Relaxed crystal structures

EuPdIn2 (Cmcm), relaxed in r2SCAN:
{"group": "Cmcm", "cell": {"a": 4.553, "b": 10.55, "c": 7.849}, "sites": [["Eu", "4c", 0, 0.0655, 0.25], ["Pd", "4c", 0, 0.7834, 0.25], ["In", "8f", 0, 0.3532, 0.0535]]}

EuIrGa2 (Cmcm), relaxed in r2SCAN:
{"group": "Cmcm", "cell": {"a": 4.132, "b": 10.711, "c": 7.245}, "sites": [["Eu", "4c", 0, 0.0605, 0.25], ["Ir", "4c", 0, 0.785, 0.25], ["Ga", "8f", 0, 0.338, 0.0546]]}

EuRhGa2 (Cmcm), relaxed in r2SCAN:
{"group": "Cmcm", "cell": {"a": 4.165, "b": 10.541, "c": 7.212}, "sites": [["Eu", "4c", 0, 0.0592, 0.25], ["Rh", "4c", 0, 0.7863, 0.25], ["Ga", "8f", 0, 0.3379, 0.0555]]}

EuIrZn2 (Cmcm), relaxed in r2SCAN:
{"group": "Cmcm", "cell": {"a": 4.18, "b": 10.262, "c": 7.275}, "sites": [["Eu", "4c", 0, 0.0642, 0.25], ["Ir", "4c", 0, 0.7831, 0.25], ["Zn", "8f", 0, 0.3416, 0.0593]]}

EuPd2Ga (Cmcm), relaxed in r2SCAN:
{"group": "Cmcm", "cell": {"a": 4.132, "b": 10.727, "c": 7.049}, "sites": [["Eu", "4c", 0, 0.0699, 0.25], ["Ga", "4c", 0, 0.7873, 0.25], ["Pd", "8f", 0, 0.3476, 0.0529]]}

EuIrAl2 (Cmcm), relaxed in r2SCAN:
{"group": "Cmcm", "cell": {"a": 4.192, "b": 10.918, "c": 7.24}, "sites": [["Eu", "4c", 0, 0.0526, 0.25], ["Ir", "4c", 0, 0.7839, 0.25], ["Al", "8f", 0, 0.3243, 0.0595]]}

EuRuAl2 (Cmcm), relaxed in PBE:
{"group": "Cmcm", "cell": {"a": 4.154, "b": 10.708, "c": 7.3}, "sites": [["Eu", "4c", 0, 0.0555, 0.25], ["Ru", "4c", 0, 0.7858, 0.25], ["Al", "8f", 0, 0.333, 0.0576]]}

EuRh2Sn (Cmcm), relaxed in PBE:
{"group": "Cmcm", "cell": {"a": 4.464, "b": 11.184, "c": 6.503}, "sites": [["Eu", "4c", 0, 0.0778, 0.25], ["Sn", "4c", 0, 0.7905, 0.25], ["Rh", "8f", 0, 0.3832, 0.0447]]}

EuRh2In (Cmcm), relaxed in PBE:
{"group": "Cmcm", "cell": {"a": 4.459, "b": 11.299, "c": 6.519}, "sites": [["Eu", "4c", 0, 0.0794, 0.25], ["In", "4c", 0, 0.7893, 0.25], ["Rh", "8f", 0, 0.3887, 0.0488]]}

EuRh2Sb (Cmcm), relaxed in r2SCAN:
{"group": "Cmcm", "cell": {"a": 4.534, "b": 10.972, "c": 6.393}, "sites": [["Eu", "4c", 0, 0.0798, 0.25], ["Sb", "4c", 0, 0.7932, 0.25], ["Rh", "8f", 0, 0.3787, 0.0443]]}

EuPt2In (Cmcm), relaxed in PBE:
{"group": "Cmcm", "cell": {"a": 4.269, "b": 11.669, "c": 6.971}, "sites": [["Eu", "4c", 0, 0.0584, 0.25], ["In", "4c", 0, 0.7728, 0.25], ["Pt", "8f", 0, 0.3865, 0.0533]]}

EuNiGa2 (Cmcm), relaxed in r2SCAN:
{"group": "Cmcm", "cell": {"a": 4.013, "b": 10.852, "c": 6.917}, "sites": [["Eu", "4c", 0, 0.0509, 0.25], ["Ni", "4c", 0, 0.7795, 0.25], ["Ga", "8f", 0, 0.3302, 0.0578]]}

EuCoGa2 (Cmcm), relaxed in r2SCAN:
{"group": "Cmcm", "cell": {"a": 4.021, "b": 10.651, "c": 6.96}, "sites": [["Eu", "4c", 0, 0.0537, 0.25], ["Co", "4c", 0, 0.7829, 0.25], ["Ga", "8f", 0, 0.3313, 0.0588]]}

EuRuGa2 (Cmcm), relaxed in r2SCAN:
{"group": "Cmcm", "cell": {"a": 4.122, "b": 10.794, "c": 7.077}, "sites": [["Eu", "4c", 0, 0.061, 0.25], ["Ru", "4c", 0, 0.7875, 0.25], ["Ga", "8f", 0, 0.3429, 0.0565]]}
